Relaxed surfaces of NdRhGe3 (I4mm)

Miller indices refer to the conventional cell with roughly a = 4.4 Å, c = 10.0 Å. A slab's termination, or an adsorbate's site, needn't be the most stable one. Unless it was free, the lattice is the bulk crystal's, which may come from another functional.

A (100) slab (12 Ge, 4 Nd and 4 Rh atoms), relaxed in RPBE:
20
Lattice="4.4623 0 0 0 10.198 0 0 0 22.2135" pbc="T T F"
Ge 2.231 2.456 7.643
Ge 0 5.962 7.634
Ge 2.231 7.597 7.615
Rh 0 3.521 7.893
Nd 0 0.046 8.085
Ge 0 7.498 9.883
Ge 2.231 0.833 10.042
Ge 0 2.476 10.034
Nd 2.231 5.122 9.961
Rh 2.231 8.585 9.974
Rh 0 3.486 12.239
Ge 0 5.932 12.172
Ge 2.231 7.575 12.18
Nd 0 0.023 12.253
Ge 2.231 2.399 12.331
Nd 2.231 5.145 14.128
Rh 2.231 8.62 14.321
Ge 2.231 0.863 14.579
Ge 0 2.498 14.598
Ge 0 7.555 14.571

A (100) slab with H added as an adsorbate (24 Ge, 1 H, 8 Nd and 8 Rh atoms), relaxed in RPBE with the first 20 atoms held:
41
Lattice="8.9246 0 0 0 10.198 0 0 0 22.2135" pbc="T T F"
Ge 2.231 2.456 6.393
Ge 6.693 2.456 6.393
Ge 0 5.962 6.384
Ge 4.462 5.962 6.384
Ge 2.231 7.597 6.365
Ge 6.693 7.597 6.365
Rh 0 3.521 6.643
Rh 4.462 3.521 6.643
Nd 0 0.046 6.835
Nd 4.462 0.046 6.835
Ge 0 7.498 8.633
Ge 4.462 7.498 8.633
Nd 2.231 5.122 8.711
Nd 6.693 5.122 8.711
Rh 2.231 8.585 8.724
Rh 6.693 8.585 8.724
Ge 2.231 0.833 8.792
Ge 6.693 0.833 8.792
Ge 0 2.476 8.784
Ge 4.462 2.476 8.784
Ge 0 5.938 10.924
Ge 4.463 5.939 10.923
Ge 2.23 7.559 10.943
Ge 6.695 7.584 10.926
Nd 4.47 0.038 11.001
Nd 8.917 0.038 11.001
Ge 2.231 2.425 11.03
Rh 0.009 3.493 10.995
Rh 4.453 3.493 10.995
Ge 6.693 2.418 11.083
Nd 2.232 5.124 12.892
Nd 6.693 5.18 12.884
Rh 6.694 8.639 13.063
Rh 2.233 8.675 13.139
Ge 2.23 0.901 13.297
Ge 6.693 0.872 13.329
Ge 4.469 7.577 13.314
Ge 8.92 7.581 13.315
Ge 4.462 2.514 13.364
Ge 8.923 2.514 13.364
H 2.25 8.635 14.749

A (100) slab with H added as an adsorbate (24 Ge, 1 H, 8 Nd and 8 Rh atoms), relaxed in RPBE with the first 20 atoms held:
41
Lattice="8.9246 0 0 0 10.198 0 0 0 22.2135" pbc="T T F"
Ge 2.231 2.456 6.393
Ge 6.693 2.456 6.393
Ge 0 5.962 6.384
Ge 4.462 5.962 6.384
Ge 2.231 7.597 6.365
Ge 6.693 7.597 6.365
Rh 0 3.521 6.643
Rh 4.462 3.521 6.643
Nd 0 0.046 6.835
Nd 4.462 0.046 6.835
Ge 0 7.498 8.633
Ge 4.462 7.498 8.633
Nd 2.231 5.122 8.711
Nd 6.693 5.122 8.711
Rh 2.231 8.585 8.724
Rh 6.693 8.585 8.724
Ge 2.231 0.833 8.792
Ge 6.693 0.833 8.792
Ge 0 2.476 8.784
Ge 4.462 2.476 8.784
Ge 4.462 5.924 10.819
Nd 0 0.053 10.999
Nd 4.462 0.06 10.977
Rh 0 3.487 10.99
Rh 4.462 3.497 10.978
Ge 0 5.926 10.953
Ge 2.248 7.602 10.952
Ge 6.677 7.602 10.952
Ge 2.232 2.422 11.105
Ge 6.693 2.422 11.105
Nd 2.294 5.208 12.901
Nd 6.631 5.208 12.901
Rh 2.219 8.633 13.104
Rh 6.705 8.633 13.104
Ge 2.227 0.877 13.341
Ge 6.697 0.877 13.341
Ge 0 2.515 13.348
Ge 4.462 2.513 13.341
Ge 0 7.577 13.303
H 4.462 6.108 13.671
Ge 4.462 7.906 13.691

A (100) slab with CH3 added as an adsorbate (1 C, 24 Ge, 3 H, 8 Nd and 8 Rh atoms), relaxed in RPBE with the first 20 atoms held:
44
Lattice="8.9246 0 0 0 10.198 0 0 0 22.2135" pbc="T T F"
Ge 2.231 2.456 6.393
Ge 6.693 2.456 6.393
Ge 0 5.962 6.384
Ge 4.462 5.962 6.384
Ge 2.231 7.597 6.365
Ge 6.693 7.597 6.365
Rh 0 3.521 6.643
Rh 4.462 3.521 6.643
Nd 0 0.046 6.835
Nd 4.462 0.046 6.835
Ge 0 7.498 8.633
Ge 4.462 7.498 8.633
Nd 2.231 5.122 8.711
Nd 6.693 5.122 8.711
Rh 2.231 8.585 8.724
Rh 6.693 8.585 8.724
Ge 2.231 0.833 8.792
Ge 6.693 0.833 8.792
Ge 0 2.476 8.784
Ge 4.462 2.476 8.784
Ge 0 5.906 10.929
Ge 4.462 5.932 10.893
Ge 2.223 7.572 10.919
Ge 6.701 7.572 10.919
Nd 4.462 0.023 10.985
Rh 0 3.458 11.05
Rh 4.462 3.487 10.979
Nd 0 10.194 11.012
Ge 2.249 2.392 11.075
Ge 6.675 2.392 11.074
Nd 2.27 5.179 12.838
Nd 6.654 5.179 12.838
Rh 2.234 8.592 13.066
Rh 6.691 8.593 13.066
Ge 2.316 0.815 13.333
Ge 6.608 0.816 13.333
Ge 0 2.279 13.299
Ge 4.461 2.475 13.336
Ge 0 7.516 13.322
Ge 4.463 7.547 13.344
C 0.004 3.175 15.156
H 0.909 3.775 15.335
H 8.046 3.81 15.328
H 8.91 2.365 15.897

A (100) slab with CH3 added as an adsorbate (1 C, 24 Ge, 3 H, 8 Nd and 8 Rh atoms), relaxed in RPBE with the first 20 atoms held:
44
Lattice="8.9246 0 0 0 10.198 0 0 0 22.2135" pbc="T T F"
Ge 2.231 2.456 6.393
Ge 6.693 2.456 6.393
Ge 0 5.962 6.384
Ge 4.462 5.962 6.384
Ge 2.231 7.597 6.365
Ge 6.693 7.597 6.365
Rh 0 3.521 6.643
Rh 4.462 3.521 6.643
Nd 0 0.046 6.835
Nd 4.462 0.046 6.835
Ge 0 7.498 8.633
Ge 4.462 7.498 8.633
Nd 2.231 5.122 8.711
Nd 6.693 5.122 8.711
Rh 2.231 8.585 8.724
Rh 6.693 8.585 8.724
Ge 2.231 0.833 8.792
Ge 6.693 0.833 8.792
Ge 0 2.476 8.784
Ge 4.462 2.476 8.784
Ge 0 5.905 10.934
Ge 4.462 5.933 10.892
Ge 2.223 7.573 10.918
Ge 6.703 7.573 10.919
Nd 4.463 0.027 10.983
Rh 0.003 3.459 11.045
Rh 4.464 3.488 10.979
Nd 0.002 10.197 11.008
Ge 2.25 2.394 11.079
Ge 6.679 2.396 11.076
Nd 2.275 5.186 12.845
Nd 6.65 5.184 12.843
Rh 2.237 8.598 13.063
Rh 6.692 8.597 13.065
Ge 2.317 0.819 13.335
Ge 6.605 0.82 13.333
Ge 8.923 2.293 13.303
Ge 4.46 2.478 13.34
Ge 0.003 7.527 13.318
Ge 4.464 7.552 13.343
H 8.747 4.377 15.034
C 0.032 3.295 15.115
H 1.025 3.172 15.571
H 8.212 2.841 15.78

A (100) slab with CH3 added as an adsorbate (1 C, 24 Ge, 3 H, 8 Nd and 8 Rh atoms), relaxed in RPBE with the first 20 atoms held:
44
Lattice="8.9246 0 0 0 10.198 0 0 0 22.2135" pbc="T T F"
Ge 2.231 2.456 6.393
Ge 6.693 2.456 6.393
Ge 0 5.962 6.384
Ge 4.462 5.962 6.384
Ge 2.231 7.597 6.365
Ge 6.693 7.597 6.365
Rh 0 3.521 6.643
Rh 4.462 3.521 6.643
Nd 0 0.046 6.835
Nd 4.462 0.046 6.835
Ge 0 7.498 8.633
Ge 4.462 7.498 8.633
Nd 2.231 5.122 8.711
Nd 6.693 5.122 8.711
Rh 2.231 8.585 8.724
Rh 6.693 8.585 8.724
Ge 2.231 0.833 8.792
Ge 6.693 0.833 8.792
Ge 0 2.476 8.784
Ge 4.462 2.476 8.784
Ge 0.012 5.944 10.919
Ge 4.45 5.944 10.919
Ge 6.693 7.576 10.92
Nd 4.474 0.036 11.001
Nd 8.913 0.036 11.001
Ge 2.231 2.43 11.002
Rh 0.006 3.497 10.992
Rh 4.456 3.497 10.992
Ge 2.231 7.605 10.984
Ge 6.693 2.411 11.073
Nd 2.231 5.091 12.886
Nd 6.693 5.151 12.866
Rh 6.693 8.631 13.054
Ge 2.231 0.927 13.243
Rh 2.231 8.673 13.233
Ge 6.693 0.869 13.329
Ge 4.477 7.55 13.273
Ge 8.91 7.55 13.273
Ge 4.468 2.516 13.362
Ge 8.919 2.516 13.362
C 2.231 8.704 15.41
H 2.231 7.678 15.799
H 1.334 9.223 15.771
H 3.128 9.223 15.771
